Relaxed structures from a DFT study of these cases:
- a 2-atom Mo cluster on monolayer MoTe2
- a single Mo adatom on monolayer MoTe2
- a 3-atom Mo cluster on monolayer MoTe2
- a 4-atom Mo cluster on monolayer MoTe2
- a 5-atom Mo cluster on monolayer MoTe2
- a 6-atom Mo cluster on monolayer MoTe2

They can include metastable forms and reference structures, such as a clean host or a free molecule. Learned potentials proposed many of the starting structures, and made any amorphous part.

A slab (Mo19Te32, net moment 2 μB), relaxed in r2SCAN+rVV10:
51
Lattice="14.1584 0 0 7.0792 12.2615 0 0 0 22.1" pbc="T T F"
Te 1.77 1.021 1.995
Te 5.31 1.026 1.995
Te 8.847 1.026 1.988
Te 12.393 1.021 1.99
Te 3.539 4.077 1.98
Te 7.081 4.104 2.043
Te 10.626 4.082 1.979
Te 14.161 4.084 1.99
Te 5.332 7.139 2.039
Te 8.836 7.142 2.044
Te 12.384 7.152 1.988
Te 15.928 7.154 1.984
Te 7.088 10.225 1.979
Te 10.615 10.215 1.995
Te 14.157 10.219 2.003
Te 17.696 10.218 1.984
Mo 7.08 0.009 3.792
Mo 10.616 0.001 3.778
Mo 1.776 3.068 3.788
Mo 5.274 3.062 3.8
Mo 8.889 3.062 3.789
Mo 12.387 3.066 3.786
Mo 10.643 6.097 3.789
Mo 14.156 6.133 3.778
Mo 17.673 6.097 3.782
Mo 8.834 9.229 3.8
Mo 12.381 9.191 3.792
Mo 15.935 9.192 3.789
Mo 19.485 9.235 3.78
Mo 7.08 12.255 3.788
Mo 10.622 12.26 3.786
Mo 7.082 6.128 3.85
Te 1.768 1.023 5.578
Te 5.3 1.009 5.588
Te 8.862 1.012 5.583
Te 12.389 1.022 5.575
Te 7.077 4.001 5.615
Te 3.527 4.087 5.606
Te 10.634 4.078 5.605
Te 14.159 4.087 5.574
Te 12.403 7.146 5.583
Te 15.914 7.146 5.579
Te 5.199 7.217 5.627
Te 8.923 7.198 5.615
Te 7.072 10.228 5.606
Te 10.625 10.233 5.588
Te 14.16 10.217 5.579
Te 17.697 10.233 5.578
Mo 7.022 6.167 7.262
Mo 5.232 7.242 8.561
Mo 6.792 6.342 9.59

A slab (Mo19Te32, net moment 2 μB), relaxed in r2SCAN+rVV10:
51
Lattice="14.1584 0 0 7.0792 12.2615 0 0 0 22.1" pbc="T T F"
Te 1.826 1.035 1.948
Te 8.789 1.04 1.942
Te 12.387 0.947 2.032
Te 5.309 1.022 2.018
Te 3.545 4.09 2.004
Te 7.073 4.09 2.006
Te 10.597 4.094 1.981
Te 14.179 4.093 1.98
Te 5.309 7.134 1.99
Te 8.855 7.16 2.007
Te 12.389 7.167 2.013
Te 15.924 7.161 2.004
Te 7.088 10.204 2.008
Te 10.626 10.234 2.019
Te 14.154 10.235 2.02
Te 17.695 10.208 2.014
Mo 12.388 3.077 3.727
Mo 0.155 0.01 3.78
Mo 3.537 0.026 3.815
Mo 7.084 0.03 3.815
Mo 10.454 0.022 3.78
Mo 1.784 3.039 3.787
Mo 8.834 3.037 3.788
Mo 5.308 3.067 3.804
Mo 7.08 6.131 3.799
Mo 10.622 6.137 3.8
Mo 14.157 6.138 3.799
Mo 17.695 6.131 3.798
Mo 5.318 9.146 3.797
Mo 8.866 9.196 3.805
Mo 12.389 9.211 3.813
Mo 15.913 9.194 3.804
Te 12.387 0.979 5.472
Te 10.628 4.055 5.546
Te 14.148 4.056 5.544
Te 5.309 1.032 5.607
Te 3.536 4.09 5.588
Te 7.081 4.09 5.588
Te 5.309 7.135 5.605
Te 8.85 7.157 5.596
Te 12.39 7.165 5.6
Te 15.928 7.158 5.597
Te 7.081 10.215 5.58
Te 10.621 10.228 5.605
Te 14.16 10.229 5.603
Te 17.701 10.218 5.574
Te 1.792 1.047 5.655
Te 8.823 1.05 5.661
Mo 11.224 2.322 7.801
Mo 13.569 2.32 7.794
Mo 12.403 3.311 9.332

A slab (Mo19Te32, net moment 2 μB), relaxed in PBEsol:
51
Lattice="13.9651 0 0 6.9826 12.0942 0 0 0 21.7983" pbc="T T F"
Te 8.733 1.018 1.894
Te 12.222 1.015 1.906
Te 3.486 4.026 1.938
Te 6.977 4.029 1.916
Te 13.964 4.034 1.921
Te 5.236 7.046 1.926
Te 8.727 7.066 1.934
Te 12.215 7.069 1.935
Te 15.71 7.05 1.911
Te 6.987 10.067 1.902
Te 13.966 10.058 1.902
Te 17.457 10.071 1.917
Te 1.767 1.001 1.997
Te 5.215 0.983 2.026
Te 10.467 4.035 1.95
Te 10.472 10.123 2.017
Mo 10.471 0.014 3.703
Mo 8.703 3.01 3.736
Mo 12.232 3.018 3.734
Mo 6.987 6.034 3.73
Mo 13.967 6.05 3.726
Mo 10.471 6.065 3.742
Mo 17.441 6.057 3.723
Mo 5.25 9.074 3.718
Mo 15.7 9.062 3.719
Mo 14.051 12.038 3.718
Mo 20.903 12.056 3.718
Mo 5.251 3.064 3.752
Mo 15.691 3.058 3.751
Mo 8.686 9.069 3.751
Mo 12.262 9.074 3.755
Mo 3.464 0.011 3.854
Te 8.773 0.997 5.544
Te 12.188 0.999 5.529
Te 3.493 4.036 5.55
Te 10.467 4.028 5.525
Te 8.711 7.042 5.548
Te 12.234 7.042 5.545
Te 5.232 7.065 5.521
Te 15.71 7.064 5.535
Te 17.458 10.079 5.504
Te 5.443 1.046 5.575
Te 1.571 1.069 5.594
Te 6.995 4.053 5.565
Te 13.944 4.063 5.554
Te 10.473 9.97 5.593
Te 6.957 10.074 5.561
Te 13.998 10.066 5.565
Mo 3.476 0.127 7.077
Mo 2.973 2.478 7.816
Mo 4.867 1.73 8.209

A slab (Mo19Te32, net moment 2 μB), relaxed in rev-vdW-DF2:
51
Lattice="14.1524 0 0 7.0762 12.2564 0 0 0 22.0907" pbc="T T F"
Te 8.85 1.03 1.937
Te 12.385 1.03 1.946
Te 7.079 10.199 1.944
Te 14.153 10.192 1.947
Te 1.788 1.016 2.042
Te 3.534 4.078 1.985
Te 7.068 4.082 1.965
Te 10.607 4.092 1.991
Te 14.152 4.089 1.966
Te 5.306 7.139 1.969
Te 15.92 7.144 1.956
Te 8.845 7.161 1.979
Te 12.378 7.164 1.981
Te 17.691 10.206 1.96
Te 5.289 1.002 2.068
Te 10.612 10.257 2.061
Mo 10.614 0.014 3.751
Mo 5.319 3.103 3.81
Mo 8.823 3.052 3.785
Mo 12.393 3.059 3.782
Mo 15.904 3.1 3.805
Mo 7.08 6.119 3.781
Mo 10.611 6.145 3.793
Mo 14.153 6.131 3.777
Mo 17.676 6.139 3.772
Mo 5.32 9.193 3.768
Mo 8.802 9.191 3.802
Mo 12.425 9.196 3.806
Mo 15.911 9.182 3.769
Mo 14.236 12.199 3.764
Mo 21.179 12.214 3.765
Mo 3.517 0.013 3.902
Te 8.89 1.01 5.595
Te 12.353 1.014 5.584
Te 1.603 1.075 5.631
Te 5.514 1.06 5.643
Te 3.537 4.089 5.619
Te 7.093 4.11 5.62
Te 10.609 4.082 5.583
Te 14.127 4.116 5.608
Te 8.829 7.138 5.605
Te 12.397 7.138 5.602
Te 5.301 7.157 5.579
Te 15.921 7.157 5.592
Te 7.048 10.208 5.617
Te 14.187 10.2 5.62
Te 17.693 10.214 5.559
Te 10.61 10.112 5.655
Mo 3.52 0.137 7.166
Mo 3.042 2.48 7.947
Mo 4.931 1.707 8.35

A slab (Mo19Te32, net moment 2 μB), relaxed in PBEsol:
51
Lattice="13.9651 0 0 6.9826 12.0942 0 0 0 21.7983" pbc="T T F"
Te 1.744 1.009 1.93
Te 5.238 1.014 1.933
Te 8.727 1.017 1.93
Te 12.224 1.008 1.93
Te 3.49 4.023 1.916
Te 10.482 4.027 1.91
Te 13.967 4.028 1.931
Te 12.212 7.052 1.929
Te 15.71 7.057 1.92
Te 6.989 10.084 1.916
Te 10.469 10.074 1.933
Te 13.965 10.078 1.94
Te 17.455 10.078 1.92
Te 6.987 4.052 1.985
Te 5.264 7.04 1.988
Te 8.713 7.041 1.985
Mo 3.492 0 3.73
Mo 6.982 0.008 3.738
Mo 1.754 3.025 3.735
Mo 5.201 3.024 3.748
Mo 8.777 3.03 3.738
Mo 12.211 3.028 3.733
Mo 10.493 6.002 3.738
Mo 17.424 6.011 3.731
Mo 13.967 6.05 3.725
Mo 8.709 9.102 3.748
Mo 12.212 9.067 3.739
Mo 15.721 9.065 3.737
Mo 19.217 9.117 3.732
Mo 6.985 12.086 3.735
Mo 17.454 12.091 3.725
Mo 6.993 6.04 3.811
Te 1.743 1.009 5.535
Te 5.225 0.993 5.542
Te 8.743 1.001 5.536
Te 12.22 1.009 5.53
Te 13.965 4.03 5.53
Te 12.233 7.046 5.536
Te 15.695 7.05 5.54
Te 10.481 10.096 5.542
Te 13.968 10.077 5.535
Te 17.453 10.095 5.54
Te 6.976 3.931 5.578
Te 3.478 4.032 5.566
Te 10.489 4.023 5.574
Te 5.128 7.117 5.564
Te 8.813 7.111 5.577
Te 6.975 10.09 5.566
Mo 6.934 6.079 7.196
Mo 5.203 7.119 8.525
Mo 6.751 6.222 9.537

A slab (Mo19Te32, net moment 2 μB), relaxed in rev-vdW-DF2:
51
Lattice="14.1524 0 0 7.0762 12.2564 0 0 0 22.0907" pbc="T T F"
Te 1.768 1.022 1.974
Te 5.308 1.026 1.975
Te 8.844 1.029 1.974
Te 12.386 1.022 1.975
Te 3.535 4.077 1.961
Te 7.08 4.104 2.029
Te 10.623 4.08 1.953
Te 14.154 4.083 1.975
Te 5.334 7.134 2.035
Te 8.831 7.137 2.029
Te 12.377 7.146 1.973
Te 15.923 7.151 1.964
Te 7.082 10.221 1.96
Te 10.61 10.21 1.975
Te 14.153 10.213 1.984
Te 17.69 10.212 1.964
Mo 3.539 -0.001 3.781
Mo 7.074 0.008 3.788
Mo 1.776 3.066 3.785
Mo 5.267 3.061 3.796
Mo 8.895 3.07 3.787
Mo 12.374 3.069 3.784
Mo 10.635 6.081 3.786
Mo 14.155 6.133 3.776
Mo 17.656 6.091 3.783
Mo 8.828 9.229 3.796
Mo 12.376 9.19 3.788
Mo 15.931 9.187 3.787
Mo 19.475 9.241 3.783
Mo 7.079 12.25 3.785
Mo 17.688 12.252 3.776
Mo 7.09 6.119 3.862
Te 1.766 1.023 5.591
Te 5.295 1.005 5.599
Te 8.859 1.014 5.592
Te 12.383 1.022 5.587
Te 7.067 3.982 5.632
Te 3.523 4.083 5.622
Te 10.629 4.077 5.631
Te 14.152 4.085 5.586
Te 12.397 7.141 5.592
Te 15.905 7.145 5.597
Te 5.205 7.209 5.623
Te 8.931 7.209 5.631
Te 7.071 10.228 5.622
Te 10.622 10.232 5.599
Te 14.155 10.212 5.592
Te 17.686 10.23 5.597
Mo 7.04 6.152 7.266
Mo 5.341 7.167 8.661
Mo 6.921 6.253 9.629

A slab (Mo20Te32), relaxed in r2SCAN+rVV10:
52
Lattice="14.1584 0 0 7.0792 12.2615 0 0 0 22.1" pbc="T T F"
Te 14.159 4.033 1.925
Te 15.986 7.197 1.944
Te 1.771 1.012 1.982
Te 5.325 1.029 1.985
Te 8.832 1.013 2.029
Te 12.378 1.025 2.031
Te 3.549 4.091 1.992
Te 7.09 4.094 2.01
Te 10.604 4.062 1.982
Te 5.325 7.165 1.999
Te 8.838 7.172 1.998
Te 12.399 7.153 2.014
Te 7.068 10.226 2.005
Te 10.616 10.229 2.009
Te 14.14 10.216 2.039
Te 17.684 10.229 2.031
Mo 14.283 6.06 3.685
Mo 0.009 -0.001 3.802
Mo 3.56 0.037 3.775
Mo 7.046 0.007 3.816
Mo 10.603 0.005 3.825
Mo 5.315 3.06 3.791
Mo 8.846 3.063 3.811
Mo 12.395 3.101 3.798
Mo 15.917 3.058 3.761
Mo 7.074 6.138 3.799
Mo 10.579 6.082 3.774
Mo 17.702 6.148 3.778
Mo 8.837 9.218 3.806
Mo 12.359 9.227 3.813
Mo 15.918 9.18 3.825
Mo 19.466 9.197 3.808
Te 12.478 6.994 5.435
Te 1.78 1.047 5.578
Te 5.296 1.041 5.614
Te 8.826 1.02 5.613
Te 12.397 1.041 5.59
Te 3.532 4.087 5.561
Te 7.065 4.092 5.599
Te 10.613 4.089 5.619
Te 14.187 4.101 5.585
Te 5.303 7.148 5.596
Te 15.925 7.124 5.585
Te 8.873 7.17 5.597
Te 7.059 10.23 5.606
Te 17.695 10.214 5.609
Te 10.544 10.281 5.622
Te 14.141 10.199 5.663
Mo 12.064 8.734 7.354
Mo 12.756 6.348 8.043
Mo 10.233 7.561 8.085
Mo 10.835 5.352 8.272

A slab (Mo20Te32, net moment 4 μB), relaxed in r2SCAN+rVV10:
52
Lattice="14.1584 0 0 7.0792 12.2615 0 0 0 22.1" pbc="T T F"
Te 1.717 1.05 1.924
Te 10.66 4.111 1.943
Te 10.617 10.158 1.924
Te 8.836 1.018 2.017
Te 12.368 1.033 1.962
Te 7.069 4.078 2.018
Te 14.194 4.104 2.022
Te 5.285 7.145 1.992
Te 8.849 7.13 1.962
Te 12.421 7.175 2.022
Te 15.951 7.166 2.041
Te 7.056 10.205 1.977
Te 17.679 10.201 1.992
Te 5.291 1.011 2.07
Te 3.573 4.079 2.054
Te 14.168 10.251 2.054
Mo 14.143 0.018 3.746
Mo 8.923 3.108 3.746
Mo 8.857 9.174 3.746
Mo 10.456 12.168 3.702
Mo 7.102 0.005 3.85
Mo 1.791 3.025 3.811
Mo 5.325 3.082 3.85
Mo 12.389 3.072 3.775
Mo 3.562 6.136 3.837
Mo 10.624 6.128 3.774
Mo 14.184 6.146 3.823
Mo 7.068 6.166 3.775
Mo 12.364 9.235 3.811
Mo 15.945 9.213 3.836
Mo 19.447 9.184 3.786
Mo 17.722 12.234 3.776
Te 5.077 0.886 5.512
Te 7.08 10.218 5.532
Te 1.715 0.979 5.58
Te 12.404 1.02 5.563
Te 8.966 1.095 5.61
Te 10.664 4.113 5.583
Te 14.163 4.074 5.582
Te 7.201 4.152 5.608
Te 5.331 7.17 5.611
Te 8.856 7.167 5.563
Te 12.38 7.163 5.582
Te 15.943 7.162 5.626
Te 10.554 10.192 5.58
Te 17.724 10.228 5.612
Te 3.53 4.094 5.679
Te 14.159 10.206 5.679
Mo 6.983 0.376 7.254
Mo 5.589 2.795 7.252
Mo 7.991 2.574 8.008
Mo 6.478 1.691 9.287

A slab (Mo20Te32), relaxed in r2SCAN+rVV10:
52
Lattice="14.1584 0 0 7.0792 12.2615 0 0 0 22.1" pbc="T T F"
Te 1.772 1.022 2.004
Te 5.311 1.015 1.996
Te 8.848 1.014 1.978
Te 12.397 1.021 2
Te 3.539 4.069 1.985
Te 7.088 4.097 2.028
Te 10.636 4.089 1.98
Te 14.164 4.088 1.999
Te 8.844 7.145 2.038
Te 5.321 7.153 2.013
Te 12.382 7.151 2.007
Te 15.91 7.159 1.969
Te 7.098 10.223 1.985
Te 10.612 10.213 2.011
Te 14.151 10.217 2.009
Te 17.689 10.225 1.973
Mo 3.543 0 3.799
Mo 7.083 0.009 3.795
Mo 8.9 3.05 3.774
Mo 5.298 3.056 3.789
Mo 12.389 3.071 3.792
Mo 15.925 3.065 3.797
Mo 7.077 6.137 3.823
Mo 10.63 6.099 3.804
Mo 14.164 6.135 3.791
Mo 17.662 6.125 3.754
Mo 8.834 9.209 3.813
Mo 12.379 9.191 3.804
Mo 15.937 9.189 3.783
Mo 19.469 9.243 3.769
Mo 7.085 12.252 3.796
Mo 17.69 12.259 3.778
Te 1.768 1.022 5.591
Te 5.307 1.015 5.593
Te 8.863 1.015 5.585
Te 12.386 1.019 5.576
Te 7.1 4.018 5.589
Te 3.555 4.115 5.583
Te 10.625 4.071 5.606
Te 14.156 4.088 5.589
Te 12.399 7.144 5.593
Te 15.935 7.148 5.588
Te 5.192 7.23 5.587
Te 8.889 7.165 5.635
Te 7.066 10.218 5.607
Te 10.619 10.226 5.599
Te 14.166 10.215 5.58
Te 17.692 10.233 5.58
Mo 6.957 6.091 7.342
Mo 4.566 4.94 8.183
Mo 4.641 7.048 8.325
Mo 6.604 5.887 9.472

A slab (Mo20Te32), relaxed in r2SCAN+rVV10:
52
Lattice="14.1584 0 0 7.0792 12.2615 0 0 0 22.1" pbc="T T F"
Te 1.774 1.019 2.017
Te 5.289 1.033 1.979
Te 8.863 1.03 1.976
Te 12.397 1.017 2.024
Te 3.533 4.092 2.006
Te 7.078 4.088 2
Te 10.618 4.071 1.976
Te 14.165 4.082 2.005
Te 12.39 7.138 2.016
Te 15.938 7.146 1.965
Te 5.301 7.156 2.006
Te 8.829 7.164 1.979
Te 7.084 10.216 2.017
Te 10.613 10.221 1.998
Te 14.172 10.224 2.016
Te 17.706 10.215 2.006
Mo 3.557 0.002 3.804
Mo 10.602 0.001 3.801
Mo 7.076 0.07 3.765
Mo 1.769 3.064 3.807
Mo 5.304 3.06 3.789
Mo 8.862 3.058 3.786
Mo 12.38 3.08 3.801
Mo 7.08 6.137 3.789
Mo 10.558 6.098 3.765
Mo 14.216 6.13 3.792
Mo 17.682 6.14 3.789
Mo 15.959 9.145 3.791
Mo 5.311 9.197 3.807
Mo 8.856 9.181 3.804
Mo 12.364 9.21 3.792
Mo 7.094 12.253 3.815
Te 12.363 7.119 5.508
Te 14.176 10.256 5.506
Te 1.78 1.024 5.605
Te 5.317 1.038 5.604
Te 8.844 1.033 5.593
Te 12.386 1.024 5.588
Te 3.547 4.093 5.591
Te 7.08 4.087 5.575
Te 10.606 4.086 5.593
Te 14.162 4.092 5.6
Te 5.308 7.144 5.591
Te 8.839 7.138 5.603
Te 7.083 10.208 5.606
Te 10.632 10.211 5.622
Te 17.696 10.213 5.599
Te 15.907 7.165 5.656
Mo 12.495 7.588 8.201
Mo 14.752 7.814 8.248
Mo 13.863 9.897 8.201
Mo 11.603 9.672 8.252

A slab (Mo20Te32), relaxed in r2SCAN+rVV10:
52
Lattice="14.1584 0 0 7.0792 12.2615 0 0 0 22.1" pbc="T T F"
Te 1.776 1.026 2.009
Te 5.321 1.033 2.018
Te 8.835 1 1.995
Te 12.388 0.992 1.961
Te 3.555 4.091 2.018
Te 7.062 4.077 1.966
Te 10.618 4.068 2.004
Te 14.19 4.105 1.98
Te 15.914 7.148 2.032
Te 5.283 7.152 1.995
Te 8.832 7.161 2.004
Te 12.403 7.161 2.007
Te 7.054 10.233 1.961
Te 10.65 10.237 1.98
Te 14.147 10.207 2.032
Te 17.683 10.209 2.031
Mo 12.464 3.017 3.744
Mo 8.844 9.286 3.744
Mo 10.626 0.019 3.798
Mo 8.79 3.046 3.777
Mo 5.332 3.078 3.804
Mo 15.932 3.078 3.796
Mo 7.032 6.089 3.777
Mo 10.649 6.148 3.782
Mo 14.144 6.113 3.824
Mo 17.693 6.137 3.816
Mo 5.329 9.192 3.798
Mo 12.366 9.193 3.824
Mo 15.909 9.185 3.827
Mo 10.632 12.259 3.796
Mo 14.161 12.254 3.816
Mo 21.219 12.251 3.782
Te 10.65 4.044 5.449
Te 8.827 7.201 5.449
Te 1.767 1.02 5.573
Te 5.309 1.029 5.601
Te 8.85 1.026 5.6
Te 12.4 1.024 5.591
Te 3.546 4.083 5.601
Te 14.162 4.061 5.605
Te 15.921 7.141 5.617
Te 5.314 7.152 5.6
Te 7.086 10.226 5.591
Te 10.597 10.234 5.605
Te 14.145 10.217 5.617
Te 17.706 10.222 5.586
Te 7.144 4.125 5.679
Te 12.363 7.138 5.661
Mo 10.724 4.105 8.114
Mo 8.641 4.991 8.106
Mo 11.001 6.352 8.134
Mo 8.918 7.238 8.113

A slab (Mo20Te32), relaxed in r2SCAN+rVV10:
52
Lattice="14.1584 0 0 7.0792 12.2615 0 0 0 22.1" pbc="T T F"
Te 5.303 7.1 1.936
Te 7.121 10.249 1.934
Te 1.748 1.035 2.019
Te 5.293 1.031 1.982
Te 8.848 1.023 2.015
Te 12.379 1.025 2.029
Te 3.518 4.099 2.02
Te 7.072 4.072 1.962
Te 10.637 4.084 1.991
Te 14.143 4.096 2.04
Te 8.861 7.146 1.981
Te 12.401 7.14 1.99
Te 15.921 7.159 2.031
Te 10.629 10.233 1.963
Te 14.156 10.218 2.014
Te 17.692 10.222 2.071
Mo 5.44 9.121 3.713
Mo 3.535 0 3.785
Mo 7.05 0.015 3.786
Mo 10.624 0.054 3.823
Mo 5.31 3.07 3.786
Mo 8.85 3.108 3.774
Mo 12.368 3.061 3.829
Mo 15.914 3.073 3.82
Mo 7.065 6.108 3.753
Mo 10.635 6.123 3.785
Mo 14.15 6.151 3.829
Mo 17.709 6.154 3.809
Mo 8.86 9.22 3.751
Mo 12.355 9.174 3.774
Mo 15.883 9.166 3.823
Mo 21.222 12.24 3.808
Te 8.841 7.158 5.536
Te 17.914 10.094 5.535
Te 1.767 1.011 5.591
Te 5.277 1.04 5.585
Te 8.774 1.081 5.578
Te 3.547 4.093 5.591
Te 7.074 4.106 5.575
Te 10.599 4.103 5.603
Te 14.144 4.096 5.614
Te 5.354 7.131 5.579
Te 12.365 7.163 5.604
Te 7.12 10.19 5.579
Te 10.599 10.214 5.573
Te 14.069 10.252 5.581
Te 12.408 1.042 5.685
Te 15.92 7.126 5.684
Mo 16.032 9.491 7.204
Mo 17.492 12.023 7.208
Mo 15.522 11.47 8.565
Mo 17.397 10.394 8.997

A slab (Mo20Te32, net moment 4 μB), relaxed in r2SCAN+rVV10:
52
Lattice="14.1584 0 0 7.0792 12.2615 0 0 0 22.1" pbc="T T F"
Te 8.849 0.961 1.92
Te 7.027 4.117 1.92
Te 15.966 7.175 1.948
Te 1.751 1.006 1.996
Te 5.288 1.009 1.976
Te 3.518 4.097 1.959
Te 14.145 4.08 2.017
Te 12.376 7.145 2.016
Te 5.344 7.167 2.022
Te 7.1 10.23 2.041
Te 10.596 10.209 1.996
Te 14.155 10.194 1.96
Te 17.727 10.241 2.022
Te 12.4 1.054 2.053
Te 10.605 4.08 2.071
Te 8.882 7.147 2.051
Mo 8.685 2.971 3.696
Mo 5.294 3.087 3.743
Mo 14.224 6.17 3.747
Mo 14.17 12.238 3.743
Mo 0.013 0.015 3.837
Mo 10.596 0.041 3.809
Mo 1.796 3.043 3.778
Mo 12.417 3.065 3.85
Mo 3.54 6.132 3.774
Mo 7.104 6.09 3.809
Mo 10.633 6.158 3.849
Mo 5.332 9.21 3.821
Mo 8.868 9.199 3.837
Mo 12.382 9.227 3.779
Mo 15.93 9.196 3.775
Mo 10.6 12.25 3.786
Te 5.313 1.024 5.53
Te 10.387 3.958 5.497
Te 1.795 1.032 5.61
Te 8.787 0.998 5.579
Te 7.027 4.045 5.579
Te 3.559 4.085 5.566
Te 14.281 4.164 5.621
Te 5.314 7.137 5.58
Te 12.516 7.219 5.626
Te 15.97 7.176 5.58
Te 7.091 10.224 5.625
Te 10.64 10.235 5.61
Te 14.165 10.235 5.565
Te 17.687 10.23 5.581
Te 12.387 1.008 5.685
Te 8.835 7.159 5.686
Mo 12.28 3.435 7.246
Mo 10.879 5.85 7.25
Mo 13.272 5.608 8.05
Mo 11.711 4.731 9.282

A slab (Mo20Te32), relaxed in PBEsol:
52
Lattice="13.9651 0 0 6.9826 12.0942 0 0 0 21.7983" pbc="T T F"
Te 5.213 1.02 1.914
Te 8.741 1.016 1.912
Te 3.485 4.043 1.949
Te 6.98 4.033 1.936
Te 10.473 4.016 1.913
Te 13.972 4.026 1.941
Te 5.224 7.055 1.949
Te 8.706 7.069 1.914
Te 15.716 7.051 1.906
Te 10.473 10.079 1.942
Te 17.465 10.075 1.941
Te 1.753 1.004 1.957
Te 12.229 1.003 1.962
Te 12.22 7.038 1.954
Te 6.99 10.074 1.957
Te 13.98 10.087 1.955
Mo 6.974 0.072 3.711
Mo 5.233 3.018 3.736
Mo 8.739 3.017 3.73
Mo 12.213 3.04 3.747
Mo 10.408 6.019 3.711
Mo 14.019 6.044 3.741
Mo 6.985 6.053 3.736
Mo 17.431 6.061 3.745
Mo 15.741 9.026 3.741
Mo 12.207 9.078 3.739
Mo 17.439 12.093 3.747
Mo 3.513 0.002 3.755
Mo 1.746 3.024 3.755
Mo 5.237 9.07 3.754
Mo 8.737 9.051 3.754
Mo 6.998 12.085 3.762
Te 8.722 1.02 5.547
Te 12.217 1.01 5.543
Te 3.5 4.036 5.548
Te 6.984 4.031 5.532
Te 10.46 4.032 5.547
Te 5.237 7.045 5.548
Te 12.194 7.013 5.467
Te 13.989 10.121 5.465
Te 1.757 1.01 5.562
Te 5.246 1.024 5.566
Te 13.968 4.033 5.559
Te 8.718 7.039 5.566
Te 15.682 7.072 5.618
Te 6.987 10.067 5.562
Te 10.493 10.067 5.58
Te 17.457 10.076 5.558
Mo 12.315 7.476 8.122
Mo 14.562 7.709 8.147
Mo 13.667 9.779 8.122
Mo 11.418 9.548 8.16

A slab (Mo20Te32), relaxed in rev-vdW-DF2:
52
Lattice="14.1524 0 0 7.0762 12.2564 0 0 0 22.0907" pbc="T T F"
Te 15.928 7.146 1.949
Te 1.777 1.017 2.002
Te 5.285 1.035 1.959
Te 8.859 1.03 1.956
Te 12.394 1.016 2.006
Te 3.531 4.095 1.991
Te 7.073 4.087 1.981
Te 10.613 4.069 1.956
Te 14.16 4.08 1.986
Te 12.383 7.134 1.998
Te 5.295 7.151 1.991
Te 8.822 7.162 1.959
Te 7.084 10.209 2.002
Te 10.612 10.215 1.984
Te 14.166 10.222 1.999
Te 17.699 10.21 1.986
Mo 3.562 0.001 3.805
Mo 10.598 -0.001 3.797
Mo 7.07 0.074 3.76
Mo 1.77 3.064 3.805
Mo 5.302 3.06 3.787
Mo 8.857 3.057 3.781
Mo 12.376 3.079 3.797
Mo 7.076 6.135 3.787
Mo 10.547 6.097 3.76
Mo 14.207 6.126 3.791
Mo 17.669 6.141 3.792
Mo 15.952 9.146 3.791
Mo 5.308 9.192 3.805
Mo 8.856 9.172 3.804
Mo 12.366 9.202 3.789
Mo 7.092 12.247 3.814
Te 12.356 7.11 5.52
Te 14.173 10.257 5.519
Te 1.782 1.023 5.619
Te 5.317 1.04 5.621
Te 8.84 1.034 5.605
Te 12.381 1.023 5.601
Te 3.545 4.091 5.606
Te 7.077 4.085 5.588
Te 10.601 4.084 5.604
Te 14.155 4.087 5.615
Te 5.305 7.141 5.606
Te 8.834 7.132 5.62
Te 7.082 10.202 5.619
Te 10.634 10.203 5.64
Te 17.691 10.211 5.614
Te 15.895 7.165 5.671
Mo 12.493 7.578 8.214
Mo 13.856 9.898 8.214
Mo 14.752 7.814 8.263
Mo 11.594 9.664 8.268

A slab (Mo20Te32), relaxed in PBEsol:
52
Lattice="13.9651 0 0 6.9826 12.0942 0 0 0 21.7983" pbc="T T F"
Te 5.223 1.016 1.919
Te 6.98 4.013 1.898
Te 10.489 4.025 1.927
Te 5.232 7 1.864
Te 8.739 7.049 1.922
Te 12.233 7.045 1.927
Te 7.028 10.111 1.864
Te 10.489 10.09 1.898
Te 1.722 1.021 1.956
Te 8.732 1.008 1.954
Te 12.201 1.006 1.968
Te 3.468 4.045 1.956
Te 13.947 4.042 1.979
Te 15.703 7.072 1.968
Te 13.967 10.075 1.954
Te 17.448 10.083 2.037
Mo 6.959 0.013 3.731
Mo 5.24 3.03 3.728
Mo 8.73 3.06 3.726
Mo 6.963 6.022 3.697
Mo 10.492 6.037 3.731
Mo 5.388 8.984 3.66
Mo 8.74 9.1 3.697
Mo 12.189 9.05 3.726
Mo 10.47 12.088 3.728
Mo 10.47 0.067 3.789
Mo 12.193 3.016 3.775
Mo 15.697 3.032 3.766
Mo 13.958 6.074 3.776
Mo 17.471 6.079 3.752
Mo 15.651 9.041 3.789
Mo 20.927 12.065 3.752
Te 1.743 0.995 5.542
Te 5.202 1.028 5.535
Te 3.501 4.04 5.542
Te 6.975 4.051 5.531
Te 5.282 7.029 5.544
Te 8.72 7.06 5.486
Te 17.688 9.945 5.472
Te 7.028 10.052 5.544
Te 10.453 10.075 5.531
Te 12.251 1.031 5.642
Te 8.634 1.075 5.555
Te 10.454 4.047 5.563
Te 13.948 4.041 5.566
Te 15.706 7.016 5.642
Te 12.196 7.065 5.563
Te 13.86 10.126 5.555
Mo 15.817 9.341 7.142
Mo 17.276 11.867 7.143
Mo 15.297 11.324 8.494
Mo 17.167 10.248 8.934
